Relaxed structures: Cr(110) on YPO4(100) (zircon structure)

The metal film is strained to fit the substrate, and the learned potential PET-MAD placed it. DFT then relaxed the substrate's upper half and the film's two nearest planes, with the rest of the film rigid.

The substrate's slab alone (48 O, 12 P and 12 Y atoms), relaxed in r2SCAN+rVV10:
72
Lattice="6.0188 6.8764 0 -6.0188 6.8764 0 0 0 28.0287" pbc="T T F"
O -2.498 3.437 5.5
O -2.018 6.876 5.5
O 4 6.876 5.5
O -2.498 10.314 5.5
O -0.482 2.251 6.607
P -1.488 3.439 6.621
O -0.484 4.627 6.606
O -4.032 5.688 6.609
O 1.987 5.688 6.609
P -3.027 6.876 6.622
P 2.992 6.876 6.622
O -4.031 8.064 6.608
O 1.987 8.064 6.608
O -0.482 9.127 6.607
P -1.488 10.315 6.621
O -0.484 11.503 6.606
Y 1.598 3.438 6.745
Y -0.095 6.877 6.743
Y 5.924 6.877 6.743
Y 1.598 10.315 6.745
O -2.38 3.438 7.911
O -2.133 6.876 7.91
O 3.885 6.877 7.91
O -2.38 10.314 7.911
O 0.965 3.439 8.935
O -5.48 6.876 8.936
O 0.538 6.876 8.936
O 0.965 10.316 8.935
O -0.959 2.233 10.14
Y -3.009 3.438 10.14
P 0 3.438 10.14
Y 3.009 3.438 10.14
O -0.959 4.644 10.14
O -3.556 5.671 10.14
O 2.463 5.671 10.14
P -4.514 6.876 10.14
Y -1.505 6.876 10.14
P 1.505 6.876 10.14
Y 4.514 6.876 10.14
O -3.556 8.082 10.14
O 2.463 8.082 10.14
O -0.959 9.109 10.14
P 0 10.315 10.14
O -0.959 11.52 10.14
O 0.966 3.439 11.346
O -5.481 6.876 11.346
O 0.538 6.876 11.346
O 0.966 10.315 11.346
O -2.38 3.437 12.37
O -2.132 6.874 12.37
O 3.887 6.874 12.37
O -2.38 10.313 12.37
Y 1.599 3.437 13.537
Y -0.094 6.875 13.538
Y 5.925 6.875 13.538
Y 1.599 10.314 13.537
O -0.481 2.25 13.673
P -1.487 3.437 13.659
O -0.483 4.626 13.673
O -4.031 5.688 13.672
O 1.988 5.688 13.672
P -3.026 6.875 13.658
P 2.993 6.875 13.658
O -4.031 8.063 13.668
O 1.988 8.063 13.668
O -0.481 9.127 13.673
P -1.487 10.313 13.659
O -0.483 11.502 13.673
O -2.497 3.434 14.78
O -2.017 6.877 14.781
O 4.002 6.877 14.781
O -2.497 10.31 14.78

The strained film alone (56 Cr atoms), relaxed in r2SCAN+rVV10:
56
Lattice="6.0188 6.8764 0 -6.0188 6.8764 0 0 0 28.0287" pbc="T T F"
Cr -1.49 1.706 17.019
Cr 0.659 3.18 17.019
Cr -1.92 4.162 17.019
Cr 2.809 4.653 17.019
Cr -4.5 5.144 17.019
Cr 0.229 5.635 17.019
Cr 4.958 6.127 17.019
Cr -2.35 6.618 17.019
Cr 2.379 7.109 17.019
Cr -4.93 7.6 17.019
Cr -0.201 8.091 17.019
Cr -2.78 9.074 17.019
Cr 1.949 9.565 17.019
Cr -0.63 10.547 17.019
Cr -0.201 1.215 19.113
Cr 1.949 2.689 19.113
Cr -0.631 3.671 19.113
Cr -3.21 4.653 19.113
Cr 1.519 5.144 19.113
Cr -1.06 6.127 19.113
Cr 3.669 6.618 19.113
Cr -3.64 7.109 19.113
Cr 1.089 7.6 19.113
Cr -1.49 8.583 19.113
Cr 3.239 9.074 19.113
Cr 0.659 10.056 19.113
Cr -1.92 11.038 19.113
Cr 0.229 12.512 19.113
Cr -1.49 1.706 21.207
Cr 0.659 3.18 21.207
Cr -1.92 4.162 21.207
Cr 2.809 4.653 21.207
Cr -4.5 5.144 21.207
Cr 0.229 5.636 21.207
Cr 4.958 6.127 21.207
Cr -2.35 6.618 21.207
Cr 2.379 7.109 21.207
Cr -4.93 7.6 21.207
Cr -0.201 8.091 21.207
Cr -2.78 9.074 21.207
Cr 1.949 9.565 21.207
Cr -0.631 10.547 21.207
Cr -0.201 1.215 23.289
Cr 1.949 2.689 23.289
Cr -0.631 3.671 23.289
Cr -3.21 4.653 23.289
Cr 1.519 5.144 23.289
Cr -1.06 6.127 23.289
Cr 3.669 6.618 23.289
Cr -3.64 7.109 23.289
Cr 1.089 7.6 23.289
Cr -1.49 8.583 23.289
Cr 3.239 9.074 23.289
Cr 0.659 10.056 23.289
Cr -1.92 11.039 23.289
Cr 0.229 12.512 23.289
